Relaxed structures from a DFT study of the aqueous cleavage of the In-O bond of [In(OH)3-OSi(OH)3]⁻ (a cluster model of a silicate of In) by HCl; 3 further explicit waters, its parts already together

They can include metastable forms and fragments. Learned potentials proposed many of the starting structures.

The reactants' complex (1 Cl, 13 H, 1 In, 10 O and 1 Si atoms, charge -1, singlet), relaxed in B3LYP-D4 in a continuum of water:
26
pbc="F F F"
O 2.783 0.635 1.077
Si 1.342 -0.09 1.386
O 0.399 0.992 2.193
O 1.644 -1.328 2.432
O 0.608 -0.609 0.048
In -0.662 0.384 -1.3
O 0.293 0.97 -3.017
O -1.24 -1.621 -2.244
O -2.573 0.558 -0.536
Cl 2.759 2.656 -1.329
O 0.519 -3.101 -0.883
O -2.223 0.422 2.123
O -0.108 2.431 -0.288
H 2.821 1.259 0.312
H -0.57 0.761 2.249
H 2.163 -2.079 2.105
H 1.066 1.498 -2.743
H -0.68 -2.328 -1.814
H -2.918 1.448 -0.71
H -2.163 -1.856 -2.052
H 0.142 -3.702 -0.223
H 0.647 -2.233 -0.41
H -2.398 0.447 1.138
H -2.427 -0.486 2.396
H -0.031 2.295 0.679
H 0.807 2.677 -0.59

The products' complex (1 Cl, 13 H, 1 In, 10 O and 1 Si atoms, charge -1, singlet), relaxed in B3LYP-D4 in a continuum of water:
26
pbc="F F F"
O -1.109 3.832 -0.921
Si -0.837 2.398 -0.173
O -0.226 2.65 1.318
O -2.301 1.677 -0.143
O 0.223 1.502 -1.063
In -0.051 -1.131 1.348
O 1.596 -0.196 0.374
O -2.049 -0.748 0.829
O -0.046 0.481 2.748
Cl 0.51 -3.063 2.714
O -0.037 -2.443 -0.583
O 2.699 -2.255 -0.915
O -0.816 -0.649 -2.461
H -0.354 4.422 -1.064
H -0.153 1.834 1.924
H -2.283 0.73 0.211
H 0.848 0.9 -0.542
H -2.359 -1.397 0.18
H -0.808 0.414 3.343
H -0.337 -0.738 -3.298
H -0.344 -1.845 -1.319
H 0.916 -2.609 -0.784
H 2.119 0.292 1.028
H 3.22 -2.795 -0.301
H 2.444 -1.44 -0.398
H -0.467 0.178 -2.051

An intermediate (1 Cl, 13 H, 1 In, 10 O and 1 Si atoms, charge -1, singlet), relaxed in B3LYP-D4 in a continuum of water:
26
pbc="F F F"
O 1.076 -1.122 2.197
Si 1.839 -0.045 1.214
O 3.435 -0.444 1.405
O 1.706 1.483 1.82
O 1.351 -0.169 -0.306
In -0.087 0.625 -1.578
O -0.567 2.646 -1.297
O -1.239 -0.826 -2.54
O -1.694 0.379 0.099
Cl 1.449 1.026 -3.538
O -0.691 2.673 1.317
O -1.245 -2.083 1.134
O -0.868 -3.129 -1.295
H 0.241 -1.519 1.849
H 4.083 0.148 0.998
H 0.849 1.957 1.688
H 0.063 3.201 -1.781
H -0.98 -2.274 -1.815
H -1.531 1.071 0.775
H -0.961 -0.889 -3.466
H -0.629 2.857 0.33
H -1.042 3.471 1.737
H -1.612 -0.496 0.556
H -1.894 -2.59 1.644
H 0.059 -3.382 -1.42
H -1.112 -2.569 0.272

An intermediate (1 Cl, 13 H, 1 In, 10 O and 1 Si atoms, charge -1, singlet), relaxed in B3LYP-D4 in a continuum of water:
26
pbc="F F F"
O -2.852 0.532 1.11
Si -2.189 -0.77 0.404
O -3.265 -1.468 -0.618
O -1.783 -1.987 1.407
O -0.837 -0.211 -0.372
In 0.64 1.618 0.226
O 1.799 -0.001 0.89
O 0.542 1.966 -1.823
O -0.991 2.29 1.343
Cl 2.278 3.412 0.844
O 0.554 -1.575 2.633
O 1.185 -1.729 -1.109
O 1.608 -0.023 -3.232
H -2.183 1.281 1.284
H -3.747 -0.891 -1.228
H -0.92 -1.882 1.899
H 2.672 0.301 1.181
H 1.063 -0.987 2
H -0.719 2.508 2.247
H 1.011 2.788 -2.033
H 1.079 -2.386 2.704
H 1.009 -0.197 -3.974
H -0.188 -0.894 -0.725
H 1.631 -1.217 -0.389
H 1.404 -1.226 -1.931
H 1.197 0.75 -2.74
